Relaxed surfaces of PrTiSbO6 (P312)

Miller indices refer to the conventional cell with roughly a = 5.3 Å, c = 5.2 Å. A slab's termination, or an adsorbate's site, needn't be the most stable one. Unless it was free, the lattice is the bulk crystal's, which may come from another functional.

A (2-1-12) slab (24 O, 4 Pr, 4 Sb and 4 Ti atoms), relaxed in r2SCAN with the first 18 atoms held:
36
Lattice="7.3181 0 0 0 9.0389 0 0 0 23.5361" pbc="T T F"
O 2.09 4.528 10.268
O 1.865 1.68 10.49
O 1.875 7.35 10.479
Pr 3.597 0 10.853
Ti 7.256 1.506 10.853
Sb 7.256 7.532 10.853
O 5.329 1.68 11.217
O 5.318 7.35 11.228
O 5.103 4.528 11.439
O 0.229 0.009 12.098
O 0.015 2.831 12.308
O 0.004 6.2 12.319
Sb 5.395 3.013 12.683
Pr 1.736 4.519 12.683
Ti 5.395 6.026 12.683
O 3.468 6.2 13.047
O 3.457 2.831 13.057
O 3.243 0.009 13.268
O 1.449 4.564 7.818
O 3.645 2.779 8.594
O 3.627 6.213 8.671
Sb 1.828 3.062 9.024
Ti 1.918 5.941 9.036
Pr 5.306 4.614 9.156
O 7.22 2.819 9.311
O 7.161 6.203 9.384
O 6.89 0.054 9.726
O 5.761 4.573 13.81
O 5.49 1.683 14.152
O 5.431 7.338 14.226
Pr 0.026 0.095 14.38
Ti 3.415 1.422 14.501
Sb 3.504 7.581 14.512
O 1.706 1.693 14.865
O 1.688 7.298 14.942
O 3.884 0.045 15.718

A (2-1-12) slab (24 O, 4 Pr, 4 Sb and 4 Ti atoms), relaxed in r2SCAN with the first 21 atoms held:
36
Lattice="7.3181 0 0 0 9.0389 0 0 0 23.5361" pbc="T T F"
O 1.449 4.564 6.568
O 3.645 2.779 7.344
O 3.627 6.213 7.421
Sb 1.828 3.062 7.774
Ti 1.918 5.941 7.786
Pr 5.306 4.614 7.906
O 7.22 2.819 8.061
O 7.161 6.203 8.134
O 6.89 0.054 8.476
O 2.09 4.528 9.018
O 1.865 1.68 9.24
O 1.875 7.35 9.229
Pr 3.597 0 9.603
Ti 7.256 1.506 9.603
Sb 7.256 7.532 9.603
O 5.329 1.68 9.967
O 5.318 7.35 9.978
O 5.103 4.528 10.189
O 0.229 0.009 10.848
O 0.015 2.831 11.058
O 0.004 6.2 11.069
Pr 1.702 4.512 11.348
Sb 5.403 3.004 11.487
Ti 5.443 5.998 11.542
O 3.154 0.036 11.84
O 3.454 2.963 11.915
O 3.436 6.115 11.91
O 5.834 4.561 12.611
O 5.436 1.662 12.903
O 5.371 7.377 12.951
Pr 7.264 0.061 13.118
Ti 3.311 1.44 13.159
Sb 3.411 7.622 13.169
O 1.626 1.684 13.553
O 1.599 7.385 13.638
O 3.804 0.065 14.369

A (2-1-12) slab with H added as an adsorbate (1 H, 24 O, 4 Pr, 4 Sb and 4 Ti atoms, net moment 1 μB), relaxed in r2SCAN with the first 21 atoms held:
37
Lattice="7.3181 0 0 0 9.0389 0 0 0 23.5361" pbc="T T F"
O 1.449 4.564 6.568
O 3.645 2.779 7.344
O 3.627 6.213 7.421
Sb 1.828 3.062 7.774
Ti 1.918 5.941 7.786
Pr 5.306 4.614 7.906
O 7.22 2.819 8.061
O 7.161 6.203 8.134
O 6.89 0.054 8.476
O 2.09 4.528 9.018
O 1.865 1.68 9.24
O 1.875 7.35 9.229
Pr 3.597 0 9.603
Ti 7.256 1.506 9.603
Sb 7.256 7.532 9.603
O 5.329 1.68 9.967
O 5.318 7.35 9.978
O 5.103 4.528 10.189
O 0.229 0.009 10.848
O 0.015 2.831 11.058
O 0.004 6.2 11.069
Pr 1.731 4.543 11.329
Sb 5.398 3.047 11.46
Ti 5.404 6.053 11.577
O 3.451 2.924 11.897
O 3.438 6.116 11.949
O 3.208 8.974 11.945
O 5.809 4.569 12.62
O 5.426 1.669 12.887
O 5.457 7.418 12.922
Ti 3.509 1.322 13.098
Pr 7.225 9.002 13.077
Sb 3.416 7.468 13.47
O 1.643 1.782 13.684
O 1.5 7.504 13.707
O 3.846 0.2 14.467
H 1.603 2.008 14.619

A (2-1-12) slab with H added as an adsorbate (1 H, 24 O, 4 Pr, 4 Sb and 4 Ti atoms, net moment 1 μB), relaxed in r2SCAN with the first 21 atoms held:
37
Lattice="7.3181 0 0 0 9.0389 0 0 0 23.5361" pbc="T T F"
O 1.449 4.564 6.568
O 3.645 2.779 7.344
O 3.627 6.213 7.421
Sb 1.828 3.062 7.774
Ti 1.918 5.941 7.786
Pr 5.306 4.614 7.906
O 7.22 2.819 8.061
O 7.161 6.203 8.134
O 6.89 0.054 8.476
O 2.09 4.528 9.018
O 1.865 1.68 9.24
O 1.875 7.35 9.229
Pr 3.597 0 9.603
Ti 7.256 1.506 9.603
Sb 7.256 7.532 9.603
O 5.329 1.68 9.967
O 5.318 7.35 9.978
O 5.103 4.528 10.189
O 0.229 0.009 10.848
O 0.015 2.831 11.058
O 0.004 6.2 11.069
Pr 1.744 4.489 11.299
Sb 5.375 3.038 11.464
Ti 5.5 6.106 11.625
O 2.899 0.155 11.757
O 3.449 2.953 11.897
O 3.42 6.193 12.215
O 5.8 4.588 12.615
O 5.441 1.659 12.89
O 5.838 7.504 12.867
Ti 3.416 1.27 13.025
Pr 0.181 0.362 13.054
H 5.152 8.049 13.334
O 1.911 1.699 13.825
Sb 3.034 7.074 13.914
O 1.21 7.442 13.906
O 3.986 8.719 14.182

A (2-1-12) slab (24 O, 4 Pr, 4 Sb and 4 Ti atoms), relaxed in HSE06+D4 with the first 21 atoms held:
36
Lattice="7.3181 0 0 0 9.0389 0 0 0 23.5361" pbc="T T F"
O 1.449 4.564 6.568
O 3.645 2.779 7.344
O 3.627 6.213 7.421
Sb 1.828 3.062 7.774
Ti 1.918 5.941 7.786
Pr 5.306 4.614 7.906
O 7.22 2.819 8.061
O 7.161 6.203 8.134
O 6.89 0.054 8.476
O 2.09 4.528 9.018
O 1.865 1.68 9.24
O 1.875 7.35 9.229
Pr 3.597 0 9.603
Ti 7.256 1.506 9.603
Sb 7.256 7.532 9.603
O 5.329 1.68 9.967
O 5.318 7.35 9.978
O 5.103 4.528 10.189
O 0.229 0.009 10.848
O 0.015 2.831 11.058
O 0.004 6.2 11.069
Pr 1.707 4.514 11.333
Sb 5.402 3.007 11.474
Ti 5.444 5.994 11.526
O 3.167 0.042 11.815
O 3.458 2.964 11.901
O 3.442 6.112 11.892
O 5.821 4.563 12.589
O 5.431 1.665 12.879
O 5.362 7.372 12.921
Pr 7.261 0.061 13.101
Ti 3.315 1.438 13.128
Sb 3.413 7.628 13.125
O 1.643 1.662 13.521
O 1.61 7.399 13.597
O 3.807 0.062 14.322

A (2-1-12) slab with H added as an adsorbate (1 H, 24 O, 4 Pr, 4 Sb and 4 Ti atoms, net moment 1 μB), relaxed in HSE06+D4 with the first 21 atoms held:
37
Lattice="7.3181 0 0 0 9.0389 0 0 0 23.5361" pbc="T T F"
O 1.449 4.564 6.568
O 3.645 2.779 7.344
O 3.627 6.213 7.421
Sb 1.828 3.062 7.774
Ti 1.918 5.941 7.786
Pr 5.306 4.614 7.906
O 7.22 2.819 8.061
O 7.161 6.203 8.134
O 6.89 0.054 8.476
O 2.09 4.528 9.018
O 1.865 1.68 9.24
O 1.875 7.35 9.229
Pr 3.597 0 9.603
Ti 7.256 1.506 9.603
Sb 7.256 7.532 9.603
O 5.329 1.68 9.967
O 5.318 7.35 9.978
O 5.103 4.528 10.189
O 0.229 0.009 10.848
O 0.015 2.831 11.058
O 0.004 6.2 11.069
Pr 1.734 4.545 11.317
Sb 5.399 3.049 11.447
Ti 5.405 6.047 11.559
O 3.456 2.925 11.881
O 3.445 6.114 11.917
O 3.224 8.983 11.914
O 5.798 4.571 12.598
O 5.419 1.671 12.86
O 5.447 7.414 12.885
Ti 3.513 1.323 13.065
Pr 7.205 8.995 13.061
Sb 3.412 7.477 13.414
O 1.651 1.768 13.648
O 1.504 7.516 13.645
O 3.843 0.201 14.415
H 1.61 1.991 14.581

A (10-11) slab (24 O, 4 Pr, 4 Sb and 4 Ti atoms), relaxed in r2SCAN with the first 14 atoms held:
36
Lattice="5.2186 0 0 2.6093 6.8371 0 0 0 28.0404" pbc="T T F"
Ti 2.609 4.779 11.763
O 1.644 3.084 12.035
Pr 2.609 0.862 12.328
O 6.199 5.483 12.614
Sb 5.219 3.783 12.893
O 4.554 1.962 13.308
O 3.574 4.723 13.478
O 1.629 0.857 14.563
O 5.883 3.601 14.751
Ti 5.219 1.791 15.154
O 4.254 0.097 15.426
Pr 2.609 4.712 15.719
O 3.589 2.496 16.006
Sb 2.609 0.796 16.284
O 6.761 6.746 7.851
O 3.357 2.642 8.029
Ti 2.816 1.052 8.541
O 4.324 6.004 8.633
Pr 5.121 3.793 9.011
O 1.005 1.594 9.127
Sb 2.69 6.69 9.41
O 1.984 4.887 9.944
O 3.686 0.87 10.208
O 4.244 3.799 11.187
O 3.331 6.541 11.331
O 4.493 5.873 16.799
O 0.978 1.776 16.89
O 6.754 4.705 17.889
O 3.249 0.7 18.191
Ti 5.198 5.784 18.7
Pr 5.367 1.82 19.02
O 4.251 3.957 18.978
O 3.523 6.33 19.508
Sb 2.5 4.596 19.559
O 1.877 2.921 20.174
O 6.242 5.689 20.233

A (2-1-12) slab (36 O, 6 Pr, 6 Sb and 6 Ti atoms), relaxed in r2SCAN:
54
Lattice="7.3181 0 0 0 9.0389 0 0 0 27.1947" pbc="T T F"
O 1.507 4.588 7.916
O 3.689 2.845 8.647
O 3.705 6.145 8.769
Sb 1.885 3.114 9.128
Pr 5.344 4.513 9.151
Ti 2.019 5.918 9.167
O 7.234 2.835 9.265
O 7.15 6.134 9.371
O 6.657 0.016 9.579
O 1.811 1.554 10.306
O 1.815 7.519 10.261
O 2.122 4.535 10.487
Ti 7.118 1.444 10.625
Sb 7.185 7.525 10.703
Pr 3.517 0.012 10.967
O 5.244 1.736 11.141
O 5.248 7.343 11.247
O 5.131 4.547 11.459
O 0.232 0.004 11.947
O 0.004 2.786 12.226
O 0.004 6.28 12.291
Sb 5.419 2.995 12.662
Ti 5.402 6.08 12.673
Pr 1.582 4.496 12.892
O 3.465 2.853 13.054
O 3.465 6.152 13.097
O 3.144 9.028 13.271
O 5.786 4.509 13.924
O 5.465 1.632 14.098
O 5.464 7.373 14.141
Pr 0.03 9.015 14.303
Ti 3.527 1.561 14.521
Sb 3.511 7.515 14.533
O 1.607 1.76 14.904
O 1.607 7.306 14.968
O 1.379 4.523 15.248
O 3.798 0.028 15.735
O 3.681 2.823 15.948
O 3.686 6.256 16.053
Pr 5.412 4.531 16.227
Sb 1.744 3.005 16.491
Ti 1.811 5.963 16.57
O 6.808 0.016 16.707
O 7.114 3 16.933
O 7.118 6.074 16.889
O 2.272 4.536 17.616
O 1.779 1.614 17.824
O 1.696 7.354 17.93
Ti 6.91 1.398 18.028
Pr 3.585 9.032 18.044
Sb 7.044 7.634 18.067
O 5.224 1.625 18.425
O 5.241 7.365 18.548
O 0.104 0.068 19.279

A (11-22) slab (36 O, 6 Pr, 6 Sb and 6 Ti atoms), relaxed in r2SCAN:
54
Lattice="7.3181 0 0 0 9.0389 0 0 0 25.3318" pbc="T T F"
O 6.299 0.099 7.55
O 5.851 2.687 8.03
O 5.623 6.696 8.032
O 1.438 2.855 8.101
O 1.24 6.242 8.112
Sb 0.136 1.521 8.245
O 1.423 9.016 8.213
Ti 0.081 7.514 8.299
Pr 3.924 8.865 8.254
O 4.146 4.501 9.543
Pr 1.722 4.566 9.712
O 3.991 1.556 9.764
Ti 5.389 3.01 9.763
Sb 5.361 6.042 9.866
O 3.822 7.321 9.874
O 6.918 1.613 10.104
O 6.62 4.545 10.117
O 6.892 7.41 10.106
O 2.29 9.015 11.463
O 2.105 2.834 11.597
Sb 3.563 1.477 11.723
O 2.065 6.187 11.679
O 5.008 2.802 11.755
O 4.985 6.217 11.8
Ti 3.485 7.51 11.857
Pr 7.174 9.02 11.907
O 4.774 8.989 12.058
O 0.434 4.47 13.274
Pr 5.352 4.5 13.425
O 0.223 1.698 13.532
Ti 1.723 2.99 13.475
Sb 1.645 5.997 13.609
O 0.2 7.322 13.577
O 3.143 1.667 13.653
O 3.103 7.354 13.735
O 2.918 4.496 13.869
O 5.906 0.025 15.215
O 5.634 2.891 15.226
O 5.608 6.132 15.227
Sb 7.165 1.523 15.465
O 1.386 2.802 15.457
Pr 3.486 0.047 15.62
O 1.217 6.075 15.567
Ti 7.137 7.529 15.569
O 1.062 9.021 15.788
Ti 5.127 2.994 17.033
Pr 1.283 4.346 17.078
O 3.785 4.497 17.119
Sb 5.072 6.04 17.087
O 3.968 1.723 17.22
O 3.77 7.374 17.231
O 6.903 2.176 17.299
O 6.675 7.207 17.301
O 6.227 4.618 17.782

A (10-12) slab (30 O, 5 Pr, 5 Sb and 5 Ti atoms), relaxed in r2SCAN with the first 15 atoms held:
45
Lattice="5.2186 0 0 0 10.3934 0 0 0 26.3823" pbc="T T F"
O 4.254 4.728 11.404
Ti 0 6.419 11.7
O 0.664 8.261 11.91
O 1.945 3.252 12.242
Sb 2.609 5.109 12.443
O 3.589 6.807 12.735
O 4.239 1.799 13.067
Pr 2.609 8.995 13.187
O 0.965 5.806 13.303
O 1.644 0.798 13.635
Ti 2.609 2.489 13.931
O 3.274 4.33 14.141
O 4.554 9.715 14.473
Sb 0 1.178 14.674
O 0.98 2.876 14.966
O 2.265 1.023 7.631
O 3.051 4.434 7.814
Sb 2.348 2.784 8.371
O 4.155 9.448 8.544
Pr 2.718 6.488 8.944
O 0.662 3.287 8.959
O 1.644 8.606 9.066
Ti 2.684 10.32 9.207
O 3.253 1.88 9.808
O 4.667 7.114 9.933
Sb 0.023 9.053 10.158
O 1.017 0.328 10.308
O 1.674 5.747 10.807
O 3.59 9.753 10.978
Pr 0.029 2.408 11.052
O 1.679 8.298 15.359
O 3.553 1.887 15.512
Pr 5.201 5.154 15.455
O 4.267 7.299 15.988
Ti 0.015 8.936 16.31
O 0.596 0.518 16.438
O 1.973 5.724 16.553
Sb 2.608 7.63 17.063
O 4.347 4.265 17.349
O 3.589 9.387 17.3
Pr 2.535 1.238 17.468
O 1.004 8.489 17.792
Ti 2.839 4.805 18.012
O 2.101 3.212 18.481
O 3.08 6.598 18.648
